Relaxed structures: R-3m GeSb2Te4(0001) on I-42m Zr3GeO8(001)

5 cells of GeSb2Te4(0001) on 3 of Zr3GeO8(001), with [10-10] along [110]; the film is strained by −0.2% and −4.0% in the plane and +2.4% along its normal. The learned potential PET-MAD placed the film on the substrate, for up to three pairs of terminations. DFT then relaxed up to 6 Å on each side of the interface, with the rest of the substrate held and the rest of the film rigid, and the same atoms of each slab alone.

The interface (22 Ge, 96 O, 20 Sb, 40 Te and 36 Zr atoms), relaxed in r2SCAN+rVV10:
214
Lattice="5.0088 5.0088 0 -10.0177 5.0088 0 0 0 61.44" pbc="T T F"
O 1.334 1.342 6.733
O -6.355 3.671 6.732
O -1.346 3.671 6.732
O 3.663 3.671 6.732
O -3.675 6.351 6.733
O 1.334 6.351 6.733
Ge -2.51 2.505 7.438
Ge 2.499 2.505 7.438
Ge -2.51 7.514 7.438
Zr -5.015 5.011 7.669
Zr -0.006 5.011 7.669
Zr 5.003 5.011 7.669
O -1.429 1.425 8.4
O -3.591 3.585 8.401
O 1.418 3.585 8.401
O -6.438 6.434 8.4
O -1.429 6.434 8.4
O -3.591 8.594 8.401
O 0.961 0.966 9.335
O -5.98 4.044 9.334
O -0.971 4.044 9.334
O 4.038 4.044 9.334
O -4.048 5.975 9.335
O 0.961 5.975 9.335
Zr -5.01 2.507 10.224
Zr -0.002 2.507 10.224
Zr -7.517 5.012 10.225
Zr -2.508 5.012 10.225
Zr 2.501 5.012 10.225
Zr -5.01 7.516 10.224
O -1.531 1.532 11.155
O -3.479 3.48 11.154
O 1.53 3.48 11.154
O -6.539 6.541 11.155
O -1.531 6.541 11.155
O -3.479 8.489 11.154
O 1.069 1.069 11.917
O -6.078 3.94 11.917
O -1.069 3.94 11.917
O 3.94 3.94 11.917
O -3.94 6.078 11.917
O 1.069 6.078 11.917
Ge 0 0 12.854
Zr -2.504 2.504 12.854
Zr 2.504 2.504 12.854
Ge -5.009 5.009 12.854
Ge 0 5.009 12.854
Zr -2.504 7.513 12.854
O -1.069 1.069 13.791
O -3.94 3.94 13.791
O 1.069 3.94 13.791
O -6.078 6.078 13.791
O -1.069 6.078 13.791
O -3.94 8.949 13.791
O 1.519 1.519 14.516
O -6.528 3.49 14.516
O -1.519 3.49 14.516
O 3.49 3.49 14.516
O -3.49 6.528 14.516
O 1.519 6.528 14.516
Zr -5.009 2.504 15.468
Zr 0 2.504 15.468
Zr -7.513 5.009 15.468
Zr -2.504 5.009 15.468
Zr 2.504 5.009 15.468
Zr -5.009 7.513 15.468
O -0.986 0.986 16.419
O -4.023 4.023 16.419
O 0.985 4.023 16.419
O -5.994 5.994 16.419
O -0.986 5.994 16.419
O -4.023 9.032 16.419
O 1.435 1.435 17.144
O -6.444 3.573 17.144
O -1.435 3.573 17.144
O 3.573 3.573 17.144
O -3.573 6.444 17.144
O 1.435 6.444 17.144
Zr 0 0 18.081
Ge -2.504 2.504 18.081
Ge 2.504 2.504 18.081
Zr -5.009 5.009 18.081
Zr 0 5.009 18.081
Ge -2.504 7.513 18.081
O -1.435 1.435 19.018
O -3.573 3.573 19.018
O 1.435 3.573 19.018
O -6.444 6.444 19.018
O -1.435 6.444 19.018
O -3.573 8.582 19.018
O 0.986 0.985 19.743
O -5.994 4.023 19.743
O -0.986 4.023 19.743
O 4.023 4.023 19.743
O -4.023 5.994 19.743
O 0.985 5.994 19.743
Zr -5.009 2.504 20.695
Zr 0 2.504 20.695
Zr -7.513 5.009 20.695
Zr -2.504 5.009 20.695
Zr 2.504 5.009 20.695
Zr -5.009 7.513 20.695
O -1.522 1.516 21.638
O -3.485 3.489 21.636
O 1.523 3.486 21.639
O -6.529 6.53 21.64
O -1.519 6.531 21.637
O -3.49 8.494 21.639
O -6.1 3.944 22.382
O -1.062 3.914 22.379
O -8.938 6.082 22.388
O -3.92 6.079 22.388
O 1.07 6.098 22.384
O -6.088 8.937 22.403
Zr -2.505 2.505 23.327
Zr 2.501 2.5 23.333
Ge -5.012 5.012 23.289
Ge 0.004 5.004 23.284
Zr -2.5 7.511 23.328
Ge -5.006 10.015 23.304
O -1.077 1.074 24.205
O -3.963 3.909 24.188
O 1.115 3.973 24.198
O -1.102 6.047 24.185
O -6.047 6.119 24.203
O -3.939 8.93 24.21
O 1.474 1.474 25.034
O -6.499 3.514 25.035
O -1.495 3.507 25.035
O 3.465 3.469 25.098
O -3.464 6.516 25.069
O 1.505 6.545 25.061
Zr -0.116 2.355 25.933
Zr -4.842 2.747 25.948
Zr -7.618 4.923 25.93
Zr 2.34 4.913 25.946
Zr -2.256 5.167 25.948
Zr -5.074 7.393 25.943
O -1.27 1.043 26.878
O 0.988 3.759 26.867
O -3.679 4.066 26.878
O -6.227 6.034 26.867
O -0.929 6.326 26.875
O -3.932 8.784 26.877
Te 1.255 1.256 29.582
Te -5.779 3.289 29.614
Te -1.719 4.237 29.617
Te 2.236 5.264 29.65
Te -4.749 7.247 29.649
Sb 0.577 3.573 31.336
Sb -6.441 5.582 31.334
Sb -3.43 2.588 31.36
Sb -2.416 6.585 31.36
Sb -5.427 9.595 31.35
Te -1.153 1.864 33.401
Te 2.873 2.874 33.412
Te -4.15 4.878 33.395
Te -0.133 5.869 33.397
Te -3.146 8.868 33.399
Ge -5.846 3.168 35.103
Ge -1.839 4.17 35.103
Ge 2.168 5.171 35.103
Ge -8.851 6.173 35.103
Ge -4.844 7.175 35.103
Te -3.515 2.494 36.827
Te 0.492 3.496 36.827
Te -6.52 5.499 36.827
Te -2.513 6.501 36.827
Te -5.518 9.507 36.827
Sb -1.184 1.819 38.879
Sb -4.189 4.824 38.879
Sb -0.182 5.825 38.879
Sb -7.195 7.829 38.879
Sb -3.187 8.831 38.879
Te -5.87 3.142 40.615
Te -1.863 4.143 40.615
Te 2.144 5.145 40.615
Te -8.875 6.147 40.615
Te -4.868 7.148 40.615
Te -3.479 2.528 43.661
Te 0.528 3.53 43.661
Te -6.484 5.534 43.661
Te -2.477 6.535 43.661
Te -5.482 9.541 43.661
Sb -1.156 1.846 45.402
Sb -4.161 4.851 45.402
Sb -0.154 5.853 45.402
Sb -7.167 7.857 45.402
Sb -3.16 8.859 45.402
Te -5.836 3.177 47.455
Te -1.829 4.179 47.455
Te 2.178 5.181 47.455
Te -8.841 6.183 47.455
Te -4.834 7.184 47.455
Ge -3.508 2.5 49.179
Ge 0.499 3.502 49.179
Ge -6.514 5.505 49.179
Ge -2.506 6.507 49.179
Ge -5.512 9.512 49.179
Te -1.207 1.799 50.874
Te 2.8 2.801 50.874
Te -4.212 4.804 50.874
Te -0.205 5.806 50.874
Te -3.21 8.811 50.874
Sb -5.907 3.104 52.94
Sb -1.9 4.106 52.94
Sb 2.107 5.108 52.94
Sb -8.912 6.109 52.94
Sb -4.905 7.111 52.94
Te -3.596 2.41 54.68
Te 0.411 3.412 54.68
Te -6.601 5.415 54.68
Te -2.594 6.417 54.68
Te -5.599 9.422 54.68

The strained slab of R-3m GeSb2Te4(0001) alone (10 Ge, 20 Sb and 40 Te atoms), relaxed in r2SCAN+rVV10:
70
Lattice="5.0088 5.0088 0 -10.0177 5.0088 0 0 0 38.4" pbc="T T F"
Te -5.759 3.252 6.67
Te -1.751 4.255 6.669
Te 2.255 5.258 6.67
Te -8.763 6.259 6.669
Te -4.757 7.259 6.67
Sb -3.442 2.561 8.408
Sb 0.565 3.561 8.408
Sb -6.447 5.565 8.408
Sb -2.44 6.567 8.408
Sb -5.445 9.573 8.407
Te -1.134 1.869 10.465
Te 2.871 2.871 10.465
Te -4.14 4.874 10.465
Te -0.132 5.875 10.465
Te -3.138 8.881 10.464
Ge -5.844 3.166 12.155
Ge -1.837 4.168 12.155
Ge 2.17 5.17 12.155
Ge -8.85 6.171 12.155
Ge -4.843 7.173 12.155
Te -3.513 2.492 13.878
Te 0.494 3.494 13.878
Te -6.519 5.498 13.878
Te -2.511 6.499 13.878
Te -5.517 9.505 13.878
Sb -1.183 1.817 15.93
Sb -4.188 4.822 15.93
Sb -0.181 5.824 15.93
Sb -7.193 7.827 15.93
Sb -3.186 8.829 15.93
Te -5.869 3.14 17.666
Te -1.862 4.141 17.666
Te 2.145 5.143 17.666
Te -8.874 6.145 17.666
Te -4.867 7.147 17.666
Te -3.478 2.526 20.713
Te 0.53 3.528 20.713
Te -6.483 5.532 20.713
Te -2.476 6.534 20.713
Te -5.481 9.539 20.713
Sb -1.155 1.844 22.453
Sb -4.16 4.85 22.453
Sb -0.153 5.851 22.453
Sb -7.165 7.855 22.453
Sb -3.158 8.857 22.453
Te -5.835 3.176 24.506
Te -1.828 4.177 24.506
Te 2.179 5.179 24.506
Te -8.84 6.181 24.506
Te -4.833 7.183 24.506
Ge -3.507 2.498 26.23
Ge 0.5 3.5 26.23
Ge -6.512 5.503 26.23
Ge -2.505 6.505 26.23
Ge -5.51 9.511 26.23
Te -1.205 1.797 27.925
Te -4.21 4.802 27.925
Te -0.203 5.804 27.925
Te -7.216 7.808 27.925
Te -3.209 8.809 27.925
Sb -5.905 3.102 29.991
Sb -1.898 4.104 29.991
Sb 2.109 5.106 29.991
Sb -8.911 6.108 29.991
Sb -4.904 7.109 29.991
Te -3.594 2.408 31.731
Te 0.413 3.41 31.731
Te -6.6 5.413 31.731
Te -2.592 6.415 31.731
Te -5.598 9.42 31.731

The interface (22 Ge, 96 O, 20 Sb, 40 Te and 36 Zr atoms), relaxed in r2SCAN+rVV10:
214
Lattice="5.0088 5.0088 0 -10.0177 5.0088 0 0 0 61.44" pbc="T T F"
O 1.163 1.177 6.755
O -6.179 3.853 6.755
O -1.17 3.853 6.755
O 3.839 3.853 6.755
O -3.845 6.186 6.755
O 1.163 6.186 6.755
Zr -5.014 2.514 7.713
Zr -0.005 2.514 7.713
Zr -7.52 5.018 7.712
Zr -2.511 5.018 7.712
Zr 2.498 5.018 7.712
Zr -5.014 7.523 7.713
O -1.504 1.508 8.604
O -3.507 3.511 8.603
O 1.502 3.511 8.603
O -6.513 6.516 8.604
O -1.504 6.516 8.604
O -3.507 8.52 8.603
O 1.074 1.077 9.43
O -6.082 3.934 9.43
O -1.073 3.934 9.43
O -3.935 6.085 9.43
O 1.074 6.085 9.43
O -6.082 8.943 9.43
Ge 0 0 10.341
Zr -2.505 2.506 10.317
Zr 2.503 2.506 10.317
Ge -5.009 5.009 10.341
Ge 0 5.009 10.341
Zr -2.505 7.514 10.317
O -1.079 1.078 11.253
O -3.929 3.932 11.253
O 1.079 3.932 11.253
O -6.087 6.087 11.253
O -1.079 6.087 11.253
O -3.929 8.941 11.253
O 1.519 1.519 11.996
O -6.528 3.49 11.996
O -1.519 3.49 11.996
O 3.49 3.49 11.996
O -3.49 6.528 11.996
O 1.519 6.528 11.996
Zr -5.009 2.504 12.948
Zr 0 2.504 12.948
Zr -7.513 5.009 12.948
Zr -2.504 5.009 12.948
Zr 2.504 5.009 12.948
Zr -5.009 7.513 12.948
O -0.986 0.986 13.9
O -4.023 4.023 13.9
O 0.985 4.023 13.9
O -5.994 5.994 13.9
O -0.986 5.994 13.9
O -4.023 9.032 13.9
O 1.435 1.435 14.625
O -6.444 3.573 14.625
O -1.435 3.573 14.625
O 3.573 3.573 14.625
O -3.573 6.444 14.625
O 1.435 6.444 14.625
Zr 0 0 15.562
Ge -2.504 2.504 15.562
Ge 2.504 2.504 15.562
Zr -5.009 5.009 15.562
Zr 0 5.009 15.562
Ge -2.504 7.513 15.562
O -1.435 1.435 16.498
O -3.573 3.573 16.498
O 1.435 3.573 16.498
O -6.444 6.444 16.498
O -1.435 6.444 16.498
O -3.573 8.582 16.498
O 0.986 0.985 17.224
O -5.994 4.023 17.224
O -0.986 4.023 17.224
O 4.023 4.023 17.224
O -4.023 5.994 17.224
O 0.985 5.994 17.224
Zr -5.009 2.504 18.175
Zr 0 2.504 18.175
Zr -7.513 5.009 18.175
Zr -2.504 5.009 18.175
Zr 2.504 5.009 18.175
Zr -5.009 7.513 18.175
O -1.519 1.519 19.127
O -3.49 3.49 19.127
O 1.519 3.49 19.127
O -6.528 6.528 19.127
O -1.519 6.528 19.127
O -3.49 8.499 19.127
O 1.069 1.069 19.852
O -6.078 3.94 19.852
O -1.069 3.94 19.852
O 3.94 3.94 19.852
O -3.94 6.078 19.852
O 1.069 6.078 19.852
Ge 0 0 20.789
Zr -2.504 2.504 20.789
Zr 2.504 2.504 20.789
Ge -5.009 5.009 20.789
Ge 0 5.009 20.789
Zr -2.504 7.513 20.789
O -1.07 1.072 21.707
O -3.938 3.936 21.706
O 1.071 3.937 21.706
O -6.081 6.078 21.707
O -1.072 6.079 21.707
O -3.935 8.947 21.706
O 1.524 1.533 22.494
O -6.538 3.486 22.492
O -1.53 3.487 22.491
O 3.482 3.489 22.48
O -3.487 6.538 22.483
O 1.523 6.538 22.484
Zr -4.994 2.519 23.412
Zr 0.007 2.517 23.417
Zr -7.518 5.004 23.415
Zr -2.508 5.01 23.413
Zr 2.499 5.002 23.407
Zr -5.001 7.526 23.408
O -1.016 1.018 24.304
O -4.096 4.108 24.294
O 0.91 4.108 24.293
O -6.02 6.029 24.306
O -1.011 6.032 24.307
O -4.101 9.113 24.291
O 1.352 1.498 25.249
O -6.504 3.667 25.242
O -1.486 3.657 25.239
O 3.51 3.652 25.211
O -3.643 6.509 25.22
O 1.355 6.518 25.225
Zr -0.072 0.05 25.974
Zr -5.057 5.082 25.976
Zr -0.05 5.081 25.976
Ge -2.564 2.571 26.192
Ge 2.447 2.575 26.192
Ge -2.567 7.58 26.191
O -1.418 1.394 26.891
O -3.719 3.741 26.895
O 1.294 3.747 26.894
O -6.4 6.433 26.893
O -1.4 6.426 26.894
O -3.746 8.728 26.891
Te 3.682 3.879 29.54
Te -0.371 2.881 29.592
Te -7.345 4.844 29.597
Te -3.402 5.87 29.562
Te 0.661 6.815 29.566
Sb -2.045 1.173 31.263
Sb 1.973 2.17 31.337
Sb -5.052 4.191 31.328
Sb -1.018 5.163 31.323
Sb -4.039 8.174 31.262
Te 1.252 4.473 33.345
Te -5.752 6.465 33.343
Te 0.273 0.476 33.361
Te -2.742 3.461 33.375
Te -1.752 7.482 33.379
Ge -0.438 2.768 35.06
Ge 3.569 3.77 35.06
Ge -7.451 4.772 35.06
Ge -3.444 5.774 35.06
Ge 0.563 6.775 35.06
Te -2.114 1.093 36.783
Te 1.893 2.095 36.783
Te -5.12 4.098 36.783
Te -1.113 5.1 36.783
Te -4.118 8.105 36.783
Sb 0.216 0.417 38.835
Sb -2.789 3.422 38.835
Sb 1.218 4.424 38.835
Sb -5.794 6.428 38.835
Sb -1.787 7.43 38.835
Te -0.463 2.742 40.571
Te 3.544 3.744 40.571
Te -7.475 4.745 40.571
Te -3.468 5.747 40.571
Te 0.539 6.749 40.571
Te -2.079 1.127 43.618
Te 1.928 2.129 43.618
Te -5.084 4.132 43.618
Te -1.077 5.134 43.618
Te -4.082 8.139 43.618
Sb 0.244 0.445 45.359
Sb -2.761 3.45 45.359
Sb 1.246 4.452 45.359
Sb -5.767 6.456 45.359
Sb -1.76 7.457 45.359
Te -0.429 2.778 47.411
Te 3.578 3.78 47.411
Te -7.441 4.781 47.411
Te -3.434 5.783 47.411
Te 0.573 6.785 47.411
Ge -2.108 1.099 49.136
Ge 1.899 2.1 49.136
Ge -5.114 4.104 49.136
Ge -1.106 5.106 49.136
Ge -4.112 8.111 49.136
Te 0.194 0.398 50.83
Te -2.812 3.403 50.83
Te 1.195 4.405 50.83
Te -5.817 6.408 50.83
Te -1.81 7.41 50.83
Sb -0.499 2.705 52.896
Sb 3.508 3.706 52.896
Sb -7.512 4.708 52.896
Sb -3.505 5.71 52.896
Sb 0.502 6.712 52.896
Te 1.812 2.01 54.636
Te -5.201 4.014 54.636
Te -1.194 5.016 54.636
Te 2.813 6.017 54.636
Te -4.199 8.021 54.636
